Relaxed structures: I4/mmm SrO2(001) on P21/c La2SiO5(010)

10 cells of SrO2(001) on 2 of La2SiO5(010), with [100] along [001]; the film is strained by +2.6% and −3.6% in the plane and +0.8% along its normal. The learned potential PET-MAD placed the film on the substrate, for up to three pairs of terminations. DFT then relaxed up to 6 Å on each side of the interface, with the rest of the substrate held and the rest of the film rigid, and the same atoms of each slab alone.

The interface (40 La, 220 O, 20 Si and 60 Sr atoms), relaxed in r2SCAN+rVV10:
340
Lattice="7.0117 0 0 1.0877 17.5877 0 0 0 51.84" pbc="T T F"
O 6.731 3.738 6.717
O 3.769 12.532 6.717
O 6.83 1.078 7.504
O 1.026 7.808 7.514
O 3.867 9.871 7.504
O 5.076 16.602 7.514
La 5.91 8.633 7.561
La 2.948 17.427 7.561
La 0.918 5.48 7.764
La 4.968 14.274 7.764
Si 6.632 2.646 7.871
O 5.764 6.298 7.949
Si 3.67 11.44 7.871
O 2.802 15.091 7.949
O 3.266 5.423 8.301
O 7.315 14.217 8.301
O 5.292 2.623 8.87
O 0.806 3.132 8.929
O 2.33 11.416 8.87
O 4.856 11.926 8.929
Si 4.555 6.111 9.019
Si 1.593 14.904 9.019
La 5.159 0.142 9.196
La 2.197 8.936 9.196
O 2.796 0.94 9.318
O 6.845 9.734 9.318
O 4.349 7.703 9.431
O 1.387 16.497 9.431
La 3.096 3.392 9.71
La 7.146 12.186 9.71
O 4.907 5.214 10.319
O 1.945 14.008 10.319
O 1.329 5.254 10.355
O 5.379 14.048 10.355
La 6.537 3.397 11.077
La 3.575 12.191 11.077
O 6.346 0.999 11.238
O 0.948 7.767 11.214
O 3.384 9.793 11.238
O 4.997 16.561 11.214
La 1.575 0.075 11.261
La 5.625 8.869 11.261
Si 1.122 6.204 11.635
Si 5.171 14.997 11.635
O 1.717 2.571 11.689
O 5.767 11.365 11.689
O 4.192 3.191 11.954
O 1.23 11.985 11.954
O 6.881 5.59 12.493
O 3.919 14.383 12.493
O 2.348 6.218 12.743
O 6.398 15.012 12.743
Si 2.915 2.626 12.797
Si 6.964 11.42 12.797
La 2.444 8.693 13.148
La 6.494 17.486 13.148
O 3.111 1.05 13.206
O 4.709 7.8 13.161
O 7.161 9.844 13.206
O 1.747 16.594 13.161
La 4.545 5.372 13.367
La 1.583 14.166 13.367
O 2.676 3.582 14.069
O 6.182 3.582 14.107
O 3.22 12.375 14.107
O 6.726 12.375 14.069
La 1.04 5.372 14.809
La 5.089 14.166 14.809
O 6.617 1.05 14.97
O 1.203 7.8 15.015
La 5.95 8.693 15.028
O 3.655 9.844 14.97
O 5.253 16.594 15.015
La 2.988 17.486 15.028
Si 6.421 2.626 15.379
O 5.854 6.218 15.433
Si 3.459 11.42 15.379
O 2.892 15.012 15.433
O 3.375 5.59 15.683
O 7.425 14.383 15.683
O 0.674 3.204 16.244
O 4.724 11.998 16.244
O 5.208 2.575 16.494
Si 4.641 6.167 16.548
O 2.246 11.369 16.494
Si 1.679 14.961 16.548
La 5.111 0.101 16.898
O 2.846 0.994 16.912
La 2.149 8.895 16.898
O 6.896 9.788 16.912
O 4.444 7.744 16.957
O 1.482 16.538 16.957
La 3.01 3.422 17.118
La 7.06 12.216 17.118
O 4.879 5.212 17.819
O 1.917 14.006 17.819
O 1.373 5.212 17.858
O 5.423 14.006 17.858
La 6.516 3.422 18.559
La 3.554 12.216 18.559
O 0.938 7.744 18.721
O 4.988 16.538 18.721
La 1.605 0.101 18.779
O 6.352 0.994 18.766
La 5.655 8.895 18.779
O 3.39 9.788 18.766
Si 1.135 6.167 19.129
Si 5.185 14.961 19.129
O 1.702 2.575 19.183
O 5.751 11.369 19.183
O 4.18 3.204 19.433
O 1.218 11.998 19.433
O 6.871 5.592 19.969
O 3.893 14.427 19.972
O 2.341 6.216 20.23
O 6.386 15.011 20.243
Si 2.924 2.59 20.3
Si 6.976 11.385 20.294
O 3.101 1.022 20.724
O 4.718 7.778 20.656
La 2.493 8.713 20.671
O 7.175 9.817 20.708
O 1.728 16.597 20.709
La 6.508 17.51 20.675
La 4.529 5.378 20.815
La 1.556 14.173 20.874
O 3.28 12.381 21.497
O 2.718 3.54 21.582
O 6.202 3.545 21.577
O 6.755 12.315 21.592
La 0.979 5.375 22.175
La 5.012 14.177 22.212
O 3.854 9.907 22.42
O 6.72 1.089 22.568
O 1.277 7.813 22.588
O 5.259 16.612 22.598
La 5.981 8.641 22.656
La 2.95 17.417 22.714
Si 3.529 11.473 22.814
Si 6.498 2.699 22.925
O 5.803 6.165 22.946
O 3.264 5.661 22.995
O 7.261 14.432 23.076
O 2.78 14.934 23.077
O 0.754 3.407 23.676
O 2.204 11.258 23.726
O 4.732 12.186 23.669
Si 4.487 6.212 23.948
O 5.256 2.571 23.969
Si 1.467 14.852 24.099
La 7.069 11.965 24.248
O 2.998 1.057 24.298
La 3.078 3.369 24.265
O 4.342 7.783 24.311
La 5.14 0.209 24.354
La 2.259 8.951 24.352
O 7.092 9.674 24.472
O 1.292 16.384 24.654
O 4.45 5.215 25.182
O 1.436 13.686 25.203
O 5.632 0.659 26.741
O 2.289 3.97 26.735
O 2.503 7.732 26.681
O 2.749 11.054 26.77
O 6.39 11.386 26.787
O 2.334 0.716 26.94
O 6.151 7.707 26.915
O 3.319 14.851 26.941
O 5.907 4.059 27.04
O 6.592 14.857 26.989
Sr 1.551 16.509 27.221
Sr 4.306 5.913 27.451
Sr 4.461 9.403 27.637
Sr 4.615 12.94 27.636
Sr 1.231 13.079 27.589
Sr 0.571 2.379 27.702
Sr 0.709 5.883 27.657
Sr 0.871 9.468 27.685
Sr 4.095 2.397 27.817
Sr 4.94 16.466 27.883
O 5.794 0.575 28.224
O 2.461 4.195 28.212
O 2.568 7.694 28.18
O 2.779 11.138 28.279
O 6.254 11.2 28.271
O 2.193 0.659 28.439
O 6.101 7.64 28.414
O 6.356 14.527 28.432
O 2.988 14.788 28.404
O 6.005 4.163 28.525
O 0.559 2.416 30.237
O 4.056 2.394 30.242
O 4.219 5.909 30.224
O 0.83 5.962 30.231
O 0.971 9.44 30.229
O 4.471 9.439 30.226
O 1.189 12.926 30.227
O 4.651 12.912 30.231
O 1.403 16.492 30.224
O 4.992 16.551 30.256
Sr 6.581 14.718 30.943
Sr 2.167 0.627 30.97
Sr 5.719 0.644 31.027
Sr 2.406 4.165 31
Sr 5.911 4.178 30.972
Sr 2.623 7.681 30.988
Sr 6.116 7.669 30.953
Sr 2.829 11.195 30.971
Sr 6.343 11.215 30.98
Sr 3.047 14.719 30.955
O 0.539 2.401 31.721
O 4.045 2.401 31.721
O 0.756 5.919 31.721
O 4.262 5.919 31.721
O 0.974 9.436 31.721
O 4.48 9.436 31.721
O 1.191 12.954 31.721
O 4.697 12.954 31.721
O 1.409 16.471 31.721
O 4.915 16.471 31.721
O 2.183 0.643 33.565
O 5.689 0.643 33.565
O 2.4 4.16 33.565
O 5.906 4.16 33.565
O 2.618 7.678 33.565
O 6.124 7.678 33.565
O 2.835 11.195 33.565
O 6.341 11.195 33.565
O 3.053 14.713 33.565
O 6.559 14.713 33.565
Sr 0.539 2.401 34.316
Sr 4.045 2.401 34.316
Sr 0.756 5.919 34.316
Sr 4.262 5.919 34.316
Sr 0.974 9.437 34.316
Sr 4.479 9.437 34.316
Sr 1.191 12.954 34.316
Sr 4.697 12.954 34.316
Sr 1.409 16.472 34.316
Sr 4.915 16.472 34.316
O 2.183 0.643 35.066
O 5.689 0.643 35.066
O 2.4 4.16 35.066
O 5.906 4.16 35.066
O 2.618 7.678 35.066
O 6.124 7.678 35.066
O 2.835 11.195 35.066
O 6.341 11.195 35.066
O 3.053 14.713 35.066
O 6.559 14.713 35.066
O 0.539 2.401 36.91
O 4.045 2.401 36.91
O 0.756 5.919 36.91
O 4.262 5.919 36.91
O 0.974 9.437 36.91
O 4.48 9.437 36.91
O 1.191 12.954 36.91
O 4.697 12.954 36.91
O 1.409 16.472 36.91
O 4.915 16.472 36.91
Sr 2.183 0.643 37.661
Sr 5.689 0.643 37.661
Sr 2.4 4.16 37.661
Sr 5.906 4.16 37.661
Sr 2.618 7.678 37.661
Sr 6.124 7.678 37.661
Sr 2.835 11.195 37.661
Sr 6.341 11.195 37.661
Sr 3.053 14.713 37.661
Sr 6.559 14.713 37.661
O 0.539 2.401 38.411
O 4.045 2.401 38.411
O 0.756 5.919 38.411
O 4.262 5.919 38.411
O 0.974 9.436 38.411
O 4.48 9.436 38.411
O 1.191 12.954 38.411
O 4.697 12.954 38.411
O 1.409 16.471 38.411
O 4.915 16.471 38.411
O 2.183 0.643 40.255
O 5.689 0.643 40.255
O 2.4 4.16 40.255
O 5.906 4.16 40.255
O 2.618 7.678 40.255
O 6.124 7.678 40.255
O 2.835 11.195 40.255
O 6.341 11.195 40.255
O 3.053 14.713 40.255
O 6.559 14.713 40.255
Sr 0.529 2.395 40.995
Sr 4.035 2.395 40.995
Sr 0.747 5.912 40.995
Sr 4.252 5.912 40.995
Sr 0.964 9.43 40.995
Sr 4.47 9.43 40.995
Sr 1.182 12.947 40.995
Sr 4.687 12.947 40.995
Sr 1.399 16.465 40.995
Sr 4.905 16.465 40.995
O 2.171 0.638 41.748
O 5.677 0.638 41.748
O 2.389 4.155 41.748
O 5.894 4.155 41.748
O 2.606 7.673 41.748
O 6.112 7.673 41.748
O 2.824 11.19 41.748
O 6.329 11.19 41.748
O 3.041 14.708 41.748
O 6.547 14.708 41.748
O 0.538 2.393 43.604
O 4.044 2.393 43.604
O 0.756 5.91 43.604
O 4.262 5.91 43.604
O 0.974 9.428 43.604
O 4.479 9.428 43.604
O 1.191 12.945 43.604
O 4.697 12.945 43.604
O 1.409 16.463 43.604
O 4.915 16.463 43.604
Sr 2.176 0.628 44.316
Sr 5.682 0.628 44.316
Sr 2.394 4.146 44.316
Sr 5.899 4.146 44.316
Sr 2.611 7.663 44.316
Sr 6.117 7.663 44.316
Sr 2.829 11.181 44.316
Sr 6.335 11.181 44.316
Sr 3.046 14.698 44.316
Sr 6.552 14.698 44.316
O 0.531 2.386 45.113
O 4.037 2.386 45.113
O 0.749 5.904 45.113
O 4.255 5.904 45.113
O 0.966 9.421 45.113
O 4.472 9.421 45.113
O 1.184 12.939 45.113
O 4.69 12.939 45.113
O 1.401 16.456 45.113
O 4.907 16.456 45.113

The strained slab of I4/mmm SrO2(001) alone (120 O and 60 Sr atoms), relaxed in r2SCAN+rVV10:
180
Lattice="7.0117 0 0 1.0877 17.5877 0 0 0 32" pbc="T T F"
O 2.195 0.646 6.895
O 5.701 0.647 6.895
O 2.412 4.163 6.895
O 5.919 4.165 6.895
O 2.63 7.681 6.895
O 6.137 7.682 6.895
O 2.847 11.198 6.895
O 6.353 11.199 6.895
O 3.067 14.717 6.895
O 6.573 14.718 6.895
Sr 0.551 2.405 7.695
Sr 4.057 2.405 7.695
Sr 0.768 5.922 7.694
Sr 4.274 5.922 7.695
Sr 0.986 9.44 7.694
Sr 4.492 9.44 7.695
Sr 1.204 12.957 7.695
Sr 4.71 12.958 7.696
Sr 1.421 16.474 7.695
Sr 4.927 16.475 7.694
O 2.197 0.648 8.399
O 5.702 0.647 8.399
O 2.414 4.165 8.399
O 5.919 4.164 8.399
O 2.631 7.683 8.399
O 6.137 7.682 8.399
O 2.85 11.201 8.399
O 6.355 11.2 8.399
O 3.065 14.716 8.399
O 6.57 14.716 8.399
O 0.549 2.408 10.246
O 4.055 2.409 10.246
O 0.767 5.926 10.246
O 4.273 5.926 10.246
O 0.984 9.443 10.246
O 4.49 9.443 10.246
O 1.202 12.961 10.246
O 4.707 12.961 10.246
O 1.419 16.478 10.246
O 4.925 16.478 10.246
Sr 2.195 0.651 10.985
Sr 5.7 0.651 10.985
Sr 2.412 4.168 10.985
Sr 5.918 4.168 10.985
Sr 2.63 7.686 10.985
Sr 6.136 7.686 10.985
Sr 2.847 11.203 10.985
Sr 6.353 11.203 10.985
Sr 3.065 14.721 10.985
Sr 6.571 14.721 10.985
O 0.553 2.412 11.734
O 4.059 2.412 11.734
O 0.771 5.93 11.734
O 4.277 5.93 11.734
O 0.989 9.447 11.734
O 4.495 9.447 11.734
O 1.206 12.965 11.734
O 4.712 12.965 11.734
O 1.424 16.482 11.734
O 4.929 16.482 11.734
O 2.198 0.653 13.577
O 5.704 0.653 13.577
O 2.415 4.171 13.577
O 5.921 4.171 13.577
O 2.633 7.689 13.577
O 6.139 7.689 13.577
O 2.85 11.206 13.577
O 6.356 11.206 13.577
O 3.068 14.723 13.577
O 6.574 14.723 13.577
Sr 0.553 2.412 14.328
Sr 4.059 2.412 14.328
Sr 0.771 5.93 14.328
Sr 4.277 5.93 14.328
Sr 0.989 9.447 14.328
Sr 4.494 9.447 14.328
Sr 1.206 12.965 14.328
Sr 4.712 12.965 14.328
Sr 1.424 16.482 14.328
Sr 4.929 16.482 14.328
O 2.198 0.653 15.079
O 5.704 0.653 15.079
O 2.415 4.171 15.079
O 5.921 4.171 15.079
O 2.633 7.688 15.079
O 6.139 7.688 15.079
O 2.85 11.206 15.079
O 6.356 11.206 15.079
O 3.068 14.723 15.079
O 6.574 14.723 15.079
O 0.554 2.412 16.922
O 4.059 2.412 16.922
O 0.771 5.93 16.922
O 4.277 5.93 16.922
O 0.989 9.447 16.922
O 4.495 9.447 16.922
O 1.206 12.965 16.922
O 4.712 12.965 16.922
O 1.424 16.482 16.922
O 4.93 16.482 16.922
Sr 2.198 0.653 17.674
Sr 5.704 0.653 17.674
Sr 2.415 4.171 17.674
Sr 5.921 4.171 17.674
Sr 2.633 7.688 17.674
Sr 6.139 7.688 17.674
Sr 2.85 11.206 17.674
Sr 6.356 11.206 17.674
Sr 3.068 14.723 17.674
Sr 6.574 14.723 17.674
O 0.553 2.412 18.424
O 4.059 2.412 18.424
O 0.771 5.93 18.424
O 4.277 5.93 18.424
O 0.989 9.447 18.424
O 4.495 9.447 18.424
O 1.206 12.965 18.424
O 4.712 12.965 18.424
O 1.424 16.482 18.424
O 4.929 16.482 18.424
O 2.198 0.653 20.268
O 5.704 0.653 20.268
O 2.415 4.171 20.268
O 5.921 4.171 20.268
O 2.633 7.689 20.268
O 6.139 7.689 20.268
O 2.85 11.206 20.268
O 6.356 11.206 20.268
O 3.068 14.723 20.268
O 6.574 14.723 20.268
Sr 0.544 2.405 21.008
Sr 4.05 2.405 21.008
Sr 0.761 5.923 21.008
Sr 4.267 5.923 21.008
Sr 0.979 9.441 21.008
Sr 4.485 9.441 21.008
Sr 1.196 12.958 21.008
Sr 4.702 12.958 21.008
Sr 1.414 16.476 21.008
Sr 4.92 16.476 21.008
O 2.186 0.648 21.761
O 5.692 0.648 21.761
O 2.403 4.166 21.761
O 5.909 4.166 21.761
O 2.621 7.683 21.761
O 6.127 7.683 21.761
O 2.838 11.201 21.761
O 6.344 11.201 21.761
O 3.056 14.718 21.761
O 6.562 14.718 21.761
O 0.553 2.404 23.617
O 4.059 2.404 23.617
O 0.771 5.921 23.617
O 4.277 5.921 23.617
O 0.989 9.439 23.617
O 4.494 9.439 23.617
O 1.206 12.956 23.617
O 4.712 12.956 23.617
O 1.423 16.474 23.617
O 4.929 16.474 23.617
Sr 2.191 0.639 24.329
Sr 5.697 0.639 24.329
Sr 2.408 4.157 24.329
Sr 5.914 4.157 24.329
Sr 2.626 7.674 24.329
Sr 6.132 7.674 24.329
Sr 2.844 11.191 24.329
Sr 6.349 11.191 24.329
Sr 3.061 14.709 24.329
Sr 6.567 14.709 24.329
O 0.546 2.397 25.126
O 4.052 2.397 25.126
O 0.764 5.915 25.126
O 4.269 5.915 25.126
O 0.981 9.432 25.126
O 4.487 9.432 25.126
O 1.199 12.95 25.126
O 4.705 12.95 25.126
O 1.416 16.467 25.126
O 4.922 16.467 25.126
